Relaxed crystal structures

AlOF (P-6m2), relaxed in r2SCAN:
{"group": "P-6m2", "cell": {"a": 3.115, "c": 3.675}, "sites": [["Al", "1a", 0, 0, 0], ["O", "1c", "1/3", "2/3", 0], ["F", "1b", 0, 0, 0.5]]}

Al2H3F3 (P1), relaxed in r2SCAN:
{"group": "P1", "cell": {"a": 4.973, "b": 4.806, "c": 4.893, "alpha": 59.9, "beta": 56.39, "gamma": 57.94}, "sites": [["Al", "1a", 0.995, 0.995, 0.005], ["Al", "1a", 0.5058, 0.5057, 0.4935], ["H", "1a", 0.8362, 0.6644, 0.2522], ["F", "1a", 0.1532, 0.3477, 0.7458], ["H", "1a", 0.2564, 0.8321, 0.6685], ["H", "1a", 0.7473, 0.1663, 0.3342], ["F", "1a", 0.6604, 0.242, 0.838], ["F", "1a", 0.3411, 0.7575, 0.1571]]}

AlOF (Cmcm), relaxed in r2SCAN:
{"group": "Cmcm", "cell": {"a": 5.391, "b": 8.234, "c": 5.602}, "sites": [["Al", "4a", 0, 0, 0], ["Al", "4c", 0, 0.3728, 0.25], ["F", "8f", 0, 0.2326, 0.0211], ["O", "8g", 0.271, 0.4849, 0.25]]}

AlSF (I-4m2), relaxed in r2SCAN:
{"group": "I-4m2", "cell": {"a": 3.631, "c": 14.857}, "sites": [["Al", "2a", 0, 0, 0], ["Al", "2c", 0, 0.5, 0.25], ["S", "4f", 0, 0.5, 0.0887], ["F", "4e", 0, 0, 0.2458]]}
